Relaxed structures from a DFT study of these cases:
- (diisopropylamino)silane adsorbed on a full inhibitor layer of aniline (bound by aniline → C6H6N* + ½ H2; 1.9 per nm²) on bare Ru(0001)
- the reaction SiH3(NiPr2) → SiH2(NiPr2)* + H* (SiH3(NiPr2) = (diisopropylamino)silane) at a full inhibitor layer of aniline (bound by aniline → C6H6N* + ½ H2; 1.9 per nm²) on bare Ru(0001)
- (diisopropylamino)silane adsorbed on a full inhibitor layer of aniline (bound by aniline → C6H6N* + ½ H2; 1.9 per nm²), less one molecule per cell, on bare Ru(0001)
- the reaction SiH3(NiPr2) → SiH2(NiPr2)* + H* (SiH3(NiPr2) = (diisopropylamino)silane) at a full inhibitor layer of aniline (bound by aniline → C6H6N* + ½ H2; 1.9 per nm²), less one molecule per cell, on bare Ru(0001)

They can include metastable forms and reference structures, such as a clean host or a free molecule. Learned potentials proposed many of the starting structures, and made any amorphous part.

A slab (C24H35N4Ru100Si), relaxed in r2SCAN+rVV10 with the first 50 atoms held:
164
Lattice="13.485 0 0 -6.7425 11.6784 0 0 0 27.5" pbc="T T F"
Ru 0 1.557 6
Ru 2.697 1.557 6
Ru 5.394 1.557 6
Ru 8.091 1.557 6
Ru 10.788 1.557 6
Ru -1.349 3.893 6
Ru 1.348 3.893 6
Ru 4.045 3.893 6
Ru 6.742 3.893 6
Ru 9.439 3.893 6
Ru -2.697 6.229 6
Ru 0 6.229 6
Ru 2.697 6.229 6
Ru 5.394 6.229 6
Ru 8.091 6.229 6
Ru -4.046 8.564 6
Ru -1.349 8.564 6
Ru 1.348 8.564 6
Ru 4.045 8.564 6
Ru 6.742 8.564 6
Ru -5.394 10.9 6
Ru -2.697 10.9 6
Ru 0 10.9 6
Ru 2.697 10.9 6
Ru 5.394 10.9 6
Ru 1.348 0.779 8.126
Ru 4.045 0.779 8.126
Ru 6.742 0.779 8.126
Ru 9.439 0.779 8.126
Ru 12.136 0.779 8.126
Ru 0 3.114 8.126
Ru 2.697 3.114 8.126
Ru 5.394 3.114 8.126
Ru 8.091 3.114 8.126
Ru 10.788 3.114 8.126
Ru -1.349 5.45 8.126
Ru 1.348 5.45 8.126
Ru 4.045 5.45 8.126
Ru 6.742 5.45 8.126
Ru 9.439 5.45 8.126
Ru -2.697 7.786 8.126
Ru 0 7.786 8.126
Ru 2.697 7.786 8.126
Ru 5.394 7.786 8.126
Ru 8.091 7.786 8.126
Ru -4.046 10.121 8.126
Ru -1.349 10.121 8.126
Ru 1.348 10.121 8.126
Ru 4.045 10.121 8.126
Ru 6.742 10.121 8.126
Ru 10.801 1.548 10.247
Ru 2.685 1.564 10.236
Ru -1.351 3.899 10.226
Ru 1.346 3.902 10.247
Ru 4.057 3.895 10.249
Ru 6.747 3.886 10.248
Ru 9.442 3.896 10.241
Ru 5.401 6.227 10.225
Ru -1.349 8.557 10.228
Ru 1.353 8.562 10.248
Ru 6.748 8.561 10.245
Ru -2.701 10.9 10.222
Ru 2.69 10.897 10.232
Ru 5.396 1.55 10.255
Ru -0.007 1.552 10.26
Ru 8.088 1.551 10.255
Ru -2.701 6.237 10.258
Ru -0.001 6.214 10.262
Ru 2.699 6.231 10.267
Ru 8.088 6.233 10.27
Ru -4.045 8.562 10.261
Ru 4.041 8.568 10.251
Ru -5.387 10.903 10.261
Ru 0.007 10.91 10.264
Ru 5.395 10.902 10.269
Ru 12.196 0.749 12.302
Ru 1.34 0.773 12.305
Ru 4.019 0.84 12.296
Ru 0.037 3.094 12.317
Ru 2.701 3.127 12.262
Ru 5.414 3.117 12.291
Ru 8.119 3.11 12.265
Ru 10.798 3.125 12.321
Ru 4.06 5.442 12.319
Ru 6.791 5.388 12.341
Ru 1.376 5.46 12.349
Ru 9.461 5.455 12.284
Ru -2.674 7.795 12.283
Ru 0.004 7.802 12.286
Ru 2.688 7.788 12.304
Ru 5.413 7.788 12.299
Ru -4.054 10.122 12.327
Ru -1.341 10.108 12.317
Ru 6.742 10.149 12.286
Ru 6.731 0.814 12.351
Ru 9.446 0.84 12.366
Ru -1.361 5.511 12.352
Ru 8.115 7.78 12.352
Ru 1.337 10.095 12.386
Ru 4.112 10.113 12.408
H 1.254 8.618 13.412
H 9.593 1.045 14.012
H 4.282 10.188 14.094
Si 2.668 10.959 14.126
C 2.771 0.082 14.372
C 5.26 0.138 14.417
C 3.996 0.836 14.428
C -1.193 2.631 14.41
C 0.067 3.317 14.449
C 5.656 4.683 14.412
C -2.403 4.776 14.444
C 4.385 6.786 14.435
C 6.88 6.852 14.439
C 5.608 7.545 14.417
N 6.409 0.879 14.468
C 11.046 3.34 14.464
C 0.084 4.77 14.451
N 1.286 5.399 14.501
C 4.39 5.361 14.476
C 6.893 5.408 14.492
C -1.17 5.496 14.501
N 8.009 7.614 14.491
C -2.725 9.65 14.461
C -3.978 10.331 14.485
C -1.474 10.361 14.461
H 1.843 0.603 14.635
H 12.285 1.575 14.682
H 5.691 3.619 14.67
H 10.173 5.301 14.737
H 1.142 6.379 14.748
H 8.804 7.027 14.743
H 3.473 7.295 14.737
H 7.16 0.276 14.801
H 3.988 1.843 14.833
H 5.63 8.548 14.822
H -2.717 8.6 14.753
H -4.854 9.805 14.844
H 0.935 2.829 14.879
H 10.184 2.857 14.905
H 3.509 4.852 14.852
H 7.779 4.907 14.87
H -1.148 6.509 14.893
H -0.592 9.883 14.872
H 1.75 8.459 15.516
H 8.768 1.454 15.676
N 2.417 11.105 15.846
H 4.282 8.958 16.049
C 8.971 0.75 16.489
C 1.589 8.851 16.523
H 11.096 1.202 16.576
H 0.552 9.188 16.586
C 2.552 9.996 16.816
C 3.983 9.49 16.947
H 6.878 0.347 16.963
H 4.683 10.312 17.102
C 10.222 1.218 17.229
H 1.734 8.036 17.235
C 7.755 0.804 17.419
H 7.513 1.848 17.627
H 10.088 2.238 17.596
H 4.069 8.795 17.786
H 2.266 10.41 17.785
H 10.427 0.581 18.092
H 7.946 0.32 18.379

A slab (C24H35N4Ru100Si), relaxed in r2SCAN+rVV10 with the first 50 atoms held:
164
Lattice="13.485 0 0 -6.7425 11.6784 0 0 0 27.5" pbc="T T F"
Ru 0 1.557 6
Ru 2.697 1.557 6
Ru 5.394 1.557 6
Ru 8.091 1.557 6
Ru 10.788 1.557 6
Ru -1.349 3.893 6
Ru 1.348 3.893 6
Ru 4.045 3.893 6
Ru 6.742 3.893 6
Ru 9.439 3.893 6
Ru -2.697 6.229 6
Ru 0 6.229 6
Ru 2.697 6.229 6
Ru 5.394 6.229 6
Ru 8.091 6.229 6
Ru -4.046 8.564 6
Ru -1.349 8.564 6
Ru 1.348 8.564 6
Ru 4.045 8.564 6
Ru 6.742 8.564 6
Ru -5.394 10.9 6
Ru -2.697 10.9 6
Ru 0 10.9 6
Ru 2.697 10.9 6
Ru 5.394 10.9 6
Ru 1.348 0.779 8.126
Ru 4.045 0.779 8.126
Ru 6.742 0.779 8.126
Ru 9.439 0.779 8.126
Ru 12.136 0.779 8.126
Ru 0 3.114 8.126
Ru 2.697 3.114 8.126
Ru 5.394 3.114 8.126
Ru 8.091 3.114 8.126
Ru 10.788 3.114 8.126
Ru -1.349 5.45 8.126
Ru 1.348 5.45 8.126
Ru 4.045 5.45 8.126
Ru 6.742 5.45 8.126
Ru 9.439 5.45 8.126
Ru -2.697 7.786 8.126
Ru 0 7.786 8.126
Ru 2.697 7.786 8.126
Ru 5.394 7.786 8.126
Ru 8.091 7.786 8.126
Ru -4.046 10.121 8.126
Ru -1.349 10.121 8.126
Ru 1.348 10.121 8.126
Ru 4.045 10.121 8.126
Ru 6.742 10.121 8.126
Ru 2.685 1.565 10.237
Ru -1.351 3.9 10.23
Ru 1.346 3.903 10.244
Ru 4.056 3.894 10.248
Ru 9.441 3.897 10.242
Ru 5.403 6.227 10.225
Ru -1.35 8.558 10.228
Ru 1.349 8.561 10.247
Ru 4.04 8.566 10.245
Ru 6.748 8.562 10.244
Ru -2.701 10.901 10.223
Ru 2.685 10.898 10.226
Ru 8.09 1.548 10.258
Ru 10.8 1.549 10.251
Ru -0.004 1.556 10.26
Ru 5.396 1.55 10.258
Ru 6.746 3.887 10.25
Ru -2.703 6.236 10.26
Ru -0.004 6.214 10.263
Ru 2.698 6.231 10.264
Ru 8.087 6.233 10.273
Ru -4.048 8.562 10.263
Ru -5.385 10.903 10.261
Ru 0.006 10.911 10.264
Ru 5.4 10.91 10.258
Ru 1.342 0.772 12.304
Ru 4.017 0.844 12.301
Ru 12.197 0.757 12.299
Ru 0.038 3.093 12.332
Ru 2.703 3.132 12.261
Ru 5.413 3.121 12.29
Ru 8.12 3.108 12.267
Ru 10.801 3.125 12.325
Ru 4.057 5.445 12.318
Ru 6.788 5.389 12.348
Ru -1.361 5.51 12.348
Ru 1.376 5.472 12.346
Ru 9.458 5.458 12.289
Ru -2.679 7.792 12.285
Ru -0.007 7.8 12.285
Ru 2.689 7.787 12.3
Ru 5.406 7.792 12.299
Ru -4.052 10.122 12.329
Ru -1.344 10.111 12.315
Ru 6.743 10.153 12.284
Ru 6.732 0.814 12.355
Ru 9.443 0.837 12.378
Ru 8.103 7.786 12.357
Ru 1.334 10.095 12.398
Ru 4.121 10.114 12.371
H 1.243 8.614 13.406
H 9.333 1.085 14.008
H 4.432 10.151 13.99
Si 2.695 10.888 14.108
C 2.784 0.108 14.375
C 5.28 0.146 14.426
C 4.017 0.849 14.433
C -1.058 2.64 14.421
C 5.683 4.66 14.417
C 4.334 6.715 14.418
C 6.824 6.879 14.446
C 5.527 7.527 14.426
N 6.421 0.9 14.477
C 11.141 3.288 14.465
C 0.163 3.381 14.46
C -2.372 4.723 14.451
C 0.114 4.832 14.456
C 4.391 5.293 14.47
C 6.888 5.435 14.498
C -1.172 5.499 14.501
N 1.29 5.506 14.503
N 7.938 7.667 14.498
C -2.73 9.667 14.455
C -3.978 10.356 14.485
C -1.471 10.366 14.453
H 1.863 0.638 14.64
H 12.484 1.589 14.697
H 5.758 3.601 14.683
H 10.182 5.209 14.738
H 1.108 6.486 14.718
H 3.399 7.187 14.704
H -2.728 8.616 14.746
H 7.197 0.344 14.831
H 4.017 1.857 14.837
H 3.529 4.756 14.849
H 8.741 7.099 14.768
H -0.597 9.863 14.847
H 10.303 2.765 14.908
H 1.061 2.934 14.875
H 7.793 4.969 14.879
H -1.198 6.512 14.891
H 5.482 8.512 14.876
H -4.858 9.84 14.851
H 10.951 0.765 15.407
H 1.363 8.666 15.619
N 2.813 11.004 15.832
H 5.513 10.476 16.003
C 10.64 0.215 16.297
H 2.937 8.299 16.347
C 1.968 8.767 16.525
H 0.046 10.725 16.579
C 5.123 11.124 16.79
H 9.312 1.806 16.936
C 2.143 10.234 16.892
H 12.657 0.143 17.078
C 10.173 1.251 17.314
H 1.467 8.227 17.331
C 0.816 10.847 17.341
H 7.657 0.233 17.548
H 10.979 1.96 17.514
H 4.896 10.509 17.664
H 2.817 10.264 17.755
H 0.463 10.35 18.248
H 9.894 0.789 18.264

A slab (C18H29N3Ru100Si), relaxed in r2SCAN+rVV10 with the first 50 atoms held:
151
Lattice="13.485 0 0 -6.7425 11.6784 0 0 0 25" pbc="T T F"
Ru 0 1.557 6
Ru 2.697 1.557 6
Ru 5.394 1.557 6
Ru 8.091 1.557 6
Ru 10.788 1.557 6
Ru -1.349 3.893 6
Ru 1.348 3.893 6
Ru 4.045 3.893 6
Ru 6.742 3.893 6
Ru 9.439 3.893 6
Ru -2.697 6.229 6
Ru 0 6.229 6
Ru 2.697 6.229 6
Ru 5.394 6.229 6
Ru 8.091 6.229 6
Ru -4.046 8.564 6
Ru -1.349 8.564 6
Ru 1.348 8.564 6
Ru 4.045 8.564 6
Ru 6.742 8.564 6
Ru -5.394 10.9 6
Ru -2.697 10.9 6
Ru 0 10.9 6
Ru 2.697 10.9 6
Ru 5.394 10.9 6
Ru 1.348 0.779 8.126
Ru 4.045 0.779 8.126
Ru 6.742 0.779 8.126
Ru 9.439 0.779 8.126
Ru 12.136 0.779 8.126
Ru 0 3.114 8.126
Ru 2.697 3.114 8.126
Ru 5.394 3.114 8.126
Ru 8.091 3.114 8.126
Ru 10.788 3.114 8.126
Ru -1.349 5.45 8.126
Ru 1.348 5.45 8.126
Ru 4.045 5.45 8.126
Ru 6.742 5.45 8.126
Ru 9.439 5.45 8.126
Ru -2.697 7.786 8.126
Ru 0 7.786 8.126
Ru 2.697 7.786 8.126
Ru 5.394 7.786 8.126
Ru 8.091 7.786 8.126
Ru -4.046 10.121 8.126
Ru -1.349 10.121 8.126
Ru 1.348 10.121 8.126
Ru 4.045 10.121 8.126
Ru 6.742 10.121 8.126
Ru 2.688 1.56 10.248
Ru -1.338 3.886 10.234
Ru 1.342 3.9 10.243
Ru 4.047 3.893 10.239
Ru 6.745 3.882 10.241
Ru 9.442 3.894 10.243
Ru 0.002 6.225 10.213
Ru 2.691 6.239 10.247
Ru 5.395 6.226 10.23
Ru -2.697 10.904 10.229
Ru 5.397 10.9 10.25
Ru 8.093 1.549 10.257
Ru -0.004 1.56 10.265
Ru 5.396 1.552 10.256
Ru 10.79 1.554 10.261
Ru -2.7 6.239 10.259
Ru 8.079 6.23 10.267
Ru -4.046 8.564 10.27
Ru -1.353 8.551 10.256
Ru 1.356 8.562 10.255
Ru 4.042 8.564 10.255
Ru 6.741 8.561 10.253
Ru -5.397 10.904 10.254
Ru -0.001 10.903 10.257
Ru 2.701 10.906 10.258
Ru 1.31 0.814 12.312
Ru 4.022 0.836 12.309
Ru 6.765 0.806 12.343
Ru 9.47 0.767 12.301
Ru 12.139 0.773 12.308
Ru 0.01 3.068 12.297
Ru 2.667 3.125 12.273
Ru 5.399 3.119 12.284
Ru 8.154 3.094 12.28
Ru 10.779 3.085 12.294
Ru 4.047 5.44 12.325
Ru 6.78 5.389 12.346
Ru 9.448 5.428 12.281
Ru -2.701 7.764 12.3
Ru 2.701 7.84 12.298
Ru 5.392 7.814 12.325
Ru -4.051 10.133 12.318
Ru -1.336 10.107 12.337
Ru 1.405 10.116 12.29
Ru 4.039 10.154 12.301
Ru 6.714 10.155 12.288
Ru -1.427 5.39 12.381
Ru 1.391 5.407 12.391
Ru 0.025 7.839 12.376
Ru 8.109 7.792 12.352
H -1.681 5.088 13.968
H 1.522 5.287 14.041
H 0.186 8.035 14.009
Si -0.102 6.206 14.075
C 2.919 0.059 14.407
C 5.41 0.146 14.435
C 4.132 0.827 14.444
C 5.656 4.773 14.425
C 4.375 6.879 14.45
N 6.551 0.894 14.467
C 4.385 5.448 14.471
C 6.884 5.503 14.496
C 6.863 6.951 14.451
C 5.588 7.646 14.463
N 8.006 7.69 14.489
C -2.546 9.644 14.474
C -3.816 10.307 14.478
C -1.317 10.373 14.491
H 1.989 0.574 14.663
H 5.691 3.713 14.691
H 8.792 7.09 14.747
H 3.455 7.386 14.737
H 7.343 0.335 14.784
H 4.111 1.837 14.84
H -2.516 8.59 14.755
H -4.683 9.771 14.847
H 3.53 4.919 14.871
H 7.779 5.015 14.869
H 5.582 8.646 14.883
H -0.416 9.901 14.867
H -1.106 3.597 15.386
H -2.92 5.526 15.529
H 1.313 7.664 15.726
N -0.204 6.261 15.784
C -0.796 3.904 16.388
H 0.265 3.672 16.498
C -2.532 5.747 16.527
C 0.773 7.102 16.5
C -1.048 5.392 16.629
H 2.289 5.554 16.606
H -2.688 6.809 16.733
H -0.63 8.722 16.839
H -1.36 3.303 17.105
H 10.373 5.166 17.248
C 1.807 6.277 17.265
C 0.09 8.127 17.403
H -0.746 5.602 17.659
H 2.577 6.928 17.684
H 0.831 8.8 17.84
H 1.35 5.731 18.093
H -0.441 7.643 18.226

A slab (C18H29N3Ru100Si), relaxed in r2SCAN+rVV10 with the first 50 atoms held:
151
Lattice="13.485 0 0 -6.7425 11.6784 0 0 0 25" pbc="T T F"
Ru 0 1.557 6
Ru 2.697 1.557 6
Ru 5.394 1.557 6
Ru 8.091 1.557 6
Ru 10.788 1.557 6
Ru -1.349 3.893 6
Ru 1.348 3.893 6
Ru 4.045 3.893 6
Ru 6.742 3.893 6
Ru 9.439 3.893 6
Ru -2.697 6.229 6
Ru 0 6.229 6
Ru 2.697 6.229 6
Ru 5.394 6.229 6
Ru 8.091 6.229 6
Ru -4.046 8.564 6
Ru -1.349 8.564 6
Ru 1.348 8.564 6
Ru 4.045 8.564 6
Ru 6.742 8.564 6
Ru -5.394 10.9 6
Ru -2.697 10.9 6
Ru 0 10.9 6
Ru 2.697 10.9 6
Ru 5.394 10.9 6
Ru 1.348 0.779 8.126
Ru 4.045 0.779 8.126
Ru 6.742 0.779 8.126
Ru 9.439 0.779 8.126
Ru 12.136 0.779 8.126
Ru 0 3.114 8.126
Ru 2.697 3.114 8.126
Ru 5.394 3.114 8.126
Ru 8.091 3.114 8.126
Ru 10.788 3.114 8.126
Ru -1.349 5.45 8.126
Ru 1.348 5.45 8.126
Ru 4.045 5.45 8.126
Ru 6.742 5.45 8.126
Ru 9.439 5.45 8.126
Ru -2.697 7.786 8.126
Ru 0 7.786 8.126
Ru 2.697 7.786 8.126
Ru 5.394 7.786 8.126
Ru 8.091 7.786 8.126
Ru -4.046 10.121 8.126
Ru -1.349 10.121 8.126
Ru 1.348 10.121 8.126
Ru 4.045 10.121 8.126
Ru 6.742 10.121 8.126
Ru 2.685 1.556 10.244
Ru 10.794 1.558 10.249
Ru -1.341 3.898 10.235
Ru 1.336 3.891 10.215
Ru 6.746 3.885 10.25
Ru 9.433 3.895 10.249
Ru -0.004 6.229 10.239
Ru 2.708 6.227 10.249
Ru 5.396 6.231 10.234
Ru 1.351 8.565 10.245
Ru -2.691 10.9 10.23
Ru 5.394 10.896 10.246
Ru 0.008 1.56 10.253
Ru 5.395 1.552 10.258
Ru 8.094 1.552 10.257
Ru 4.045 3.899 10.256
Ru -2.7 6.228 10.264
Ru 8.086 6.233 10.262
Ru -4.043 8.563 10.259
Ru -1.346 8.562 10.254
Ru 4.043 8.567 10.252
Ru 6.744 8.563 10.252
Ru -5.392 10.903 10.262
Ru 0.001 10.907 10.261
Ru 2.701 10.907 10.25
Ru 12.142 0.743 12.321
Ru 1.322 0.773 12.302
Ru 4.041 0.809 12.316
Ru 9.47 0.776 12.295
Ru 5.416 3.113 12.289
Ru 8.141 3.097 12.284
Ru 10.762 3.127 12.313
Ru 6.783 5.402 12.343
Ru 9.483 5.422 12.284
Ru -1.37 5.481 12.299
Ru 4.068 5.463 12.332
Ru -2.657 7.739 12.297
Ru 0.022 7.783 12.281
Ru 2.682 7.842 12.296
Ru 5.39 7.833 12.345
Ru 8.128 7.789 12.349
Ru -4.042 10.131 12.317
Ru -1.311 10.077 12.343
Ru 1.397 10.098 12.284
Ru 4.04 10.165 12.294
Ru 6.717 10.161 12.285
Ru 6.779 0.793 12.351
Ru -0.075 3.078 12.377
Ru 2.723 3.108 12.359
Ru 1.335 5.534 12.362
H -1.346 2.35 13.423
H 2.885 3.165 14.027
H 1.395 5.83 13.983
Si 1.265 3.941 14.061
C 4.254 0.706 14.446
C 5.568 4.888 14.445
C -2.502 9.532 14.441
C -3.723 11.658 14.42
C -1.226 11.669 14.445
N 6.658 0.734 14.481
C 6.841 5.536 14.496
C 4.344 5.638 14.482
C 6.906 6.983 14.454
C 4.423 7.072 14.454
N 8.084 7.658 14.488
C 5.676 7.755 14.479
C -3.756 10.23 14.468
C -1.246 10.22 14.498
H 2.104 0.509 14.686
H 5.531 3.83 14.712
H 8.842 7.01 14.71
H 3.532 7.632 14.738
H -2.508 8.471 14.701
H 7.456 0.162 14.757
H -4.628 9.709 14.844
H 4.279 1.71 14.852
H 7.702 4.995 14.876
H 3.476 5.185 14.946
H 5.739 8.763 14.874
H -0.368 9.705 14.876
H -0.886 5.745 15.031
H 2.332 2.242 15.794
N 1.231 3.981 15.774
H -1.479 4.268 15.797
H 1.308 6.801 15.834
C -0.947 5.203 15.982
H -0.025 1.587 16.06
C 1.713 2.796 16.506
C 0.44 4.95 16.564
H -1.537 5.816 16.669
C 1.198 6.26 16.778
C 0.572 1.874 16.929
H 2.193 6.077 17.187
H 3.454 3.796 17.322
H 0.966 0.968 17.396
H 0.296 4.489 17.545
H 0.652 6.906 17.47
H -0.089 2.357 17.652
C 2.627 3.172 17.668
H 3.043 2.27 18.121
H 2.092 3.715 18.449

A slab (C18H29N3Ru100Si), relaxed in r2SCAN+rVV10 with the first 50 atoms held:
151
Lattice="13.485 0 0 -6.7425 11.6784 0 0 0 25" pbc="T T F"
Ru 0 1.557 6
Ru 2.697 1.557 6
Ru 5.394 1.557 6
Ru 8.091 1.557 6
Ru 10.788 1.557 6
Ru -1.349 3.893 6
Ru 1.348 3.893 6
Ru 4.045 3.893 6
Ru 6.742 3.893 6
Ru 9.439 3.893 6
Ru -2.697 6.229 6
Ru 0 6.229 6
Ru 2.697 6.229 6
Ru 5.394 6.229 6
Ru 8.091 6.229 6
Ru -4.046 8.564 6
Ru -1.349 8.564 6
Ru 1.348 8.564 6
Ru 4.045 8.564 6
Ru 6.742 8.564 6
Ru -5.394 10.9 6
Ru -2.697 10.9 6
Ru 0 10.9 6
Ru 2.697 10.9 6
Ru 5.394 10.9 6
Ru 1.348 0.779 8.126
Ru 4.045 0.779 8.126
Ru 6.742 0.779 8.126
Ru 9.439 0.779 8.126
Ru 12.136 0.779 8.126
Ru 0 3.114 8.126
Ru 2.697 3.114 8.126
Ru 5.394 3.114 8.126
Ru 8.091 3.114 8.126
Ru 10.788 3.114 8.126
Ru -1.349 5.45 8.126
Ru 1.348 5.45 8.126
Ru 4.045 5.45 8.126
Ru 6.742 5.45 8.126
Ru 9.439 5.45 8.126
Ru -2.697 7.786 8.126
Ru 0 7.786 8.126
Ru 2.697 7.786 8.126
Ru 5.394 7.786 8.126
Ru 8.091 7.786 8.126
Ru -4.046 10.121 8.126
Ru -1.349 10.121 8.126
Ru 1.348 10.121 8.126
Ru 4.045 10.121 8.126
Ru 6.742 10.121 8.126
Ru 2.691 1.564 10.248
Ru 10.789 1.56 10.242
Ru -1.338 3.892 10.24
Ru 1.355 3.903 10.246
Ru 4.048 3.89 10.25
Ru 6.735 3.887 10.248
Ru 9.433 3.9 10.238
Ru 5.389 6.228 10.225
Ru -1.346 8.556 10.245
Ru 1.344 8.558 10.248
Ru 4.041 8.561 10.246
Ru 6.749 8.553 10.249
Ru -5.392 10.901 10.245
Ru -2.696 10.903 10.223
Ru 2.708 10.902 10.246
Ru 5.398 10.895 10.24
Ru -0.003 1.564 10.262
Ru 5.389 1.552 10.26
Ru 8.098 1.561 10.254
Ru -2.696 6.231 10.261
Ru 0.009 6.229 10.252
Ru 2.699 6.232 10.256
Ru 8.082 6.241 10.262
Ru -4.043 8.564 10.26
Ru -0.003 10.905 10.251
Ru 1.339 0.822 12.317
Ru 4.026 0.824 12.322
Ru 6.76 0.807 12.34
Ru 0.042 3.14 12.304
Ru 2.644 3.138 12.282
Ru 5.405 3.113 12.293
Ru 8.106 3.106 12.278
Ru 1.32 5.435 12.299
Ru 4.03 5.437 12.343
Ru 6.773 5.41 12.324
Ru -1.318 5.477 12.321
Ru 9.466 5.456 12.296
Ru -2.662 7.752 12.296
Ru 0.035 7.761 12.29
Ru 2.657 7.804 12.302
Ru 5.389 7.822 12.317
Ru -4.039 10.129 12.316
Ru -1.317 10.085 12.328
Ru 1.373 10.088 12.299
Ru 4.044 10.116 12.304
Ru 6.728 10.128 12.29
Ru 12.195 0.741 12.388
Ru 9.413 0.76 12.369
Ru 10.791 3.186 12.369
Ru 8.112 7.792 12.354
H 13.435 0.007 13.438
H -2.678 4.664 13.43
H 2.615 10.932 13.406
Si 10.843 1.631 14.069
C 2.972 0.041 14.438
C 5.464 0.051 14.443
C 5.499 4.821 14.44
C 6.8 6.949 14.439
C 4.307 6.972 14.444
C -2.557 9.588 14.439
C 4.203 0.767 14.463
N 6.61 0.784 14.479
C 4.26 5.542 14.5
C 6.764 5.5 14.475
C 5.551 7.689 14.452
N 7.967 7.652 14.484
C -3.808 10.288 14.471
C -1.298 10.276 14.48
H 7.407 0.201 14.736
H 2.067 0.58 14.718
H 5.497 3.764 14.713
H 8.734 7.024 14.731
H 3.405 7.519 14.722
H -2.561 8.529 14.702
H -4.684 9.768 14.843
H 4.219 1.773 14.868
H 7.632 4.975 14.865
H 3.378 5.056 14.899
H 5.587 8.691 14.867
H -0.424 9.764 14.87
H 4.242 10.653 15.376
H 9.864 3.547 15.483
H 13.139 0.333 15.753
N 10.732 1.702 15.766
H 8.076 2.111 16.308
C 10.091 2.901 16.342
H 2.816 11.006 16.357
C 3.908 10.979 16.367
C 12.754 0.632 16.731
C 11.228 0.674 16.696
H -1.536 3.948 16.692
H -0.317 1.612 16.973
C 8.768 2.563 17.022
H 4.238 10.237 17.097
C 11.047 3.675 17.243
H 8.307 3.47 17.424
H 6.361 11.588 17.473
H 10.569 4.588 17.602
H 10.87 0.957 17.691
H 8.907 1.871 17.857
H 11.337 3.09 18.12
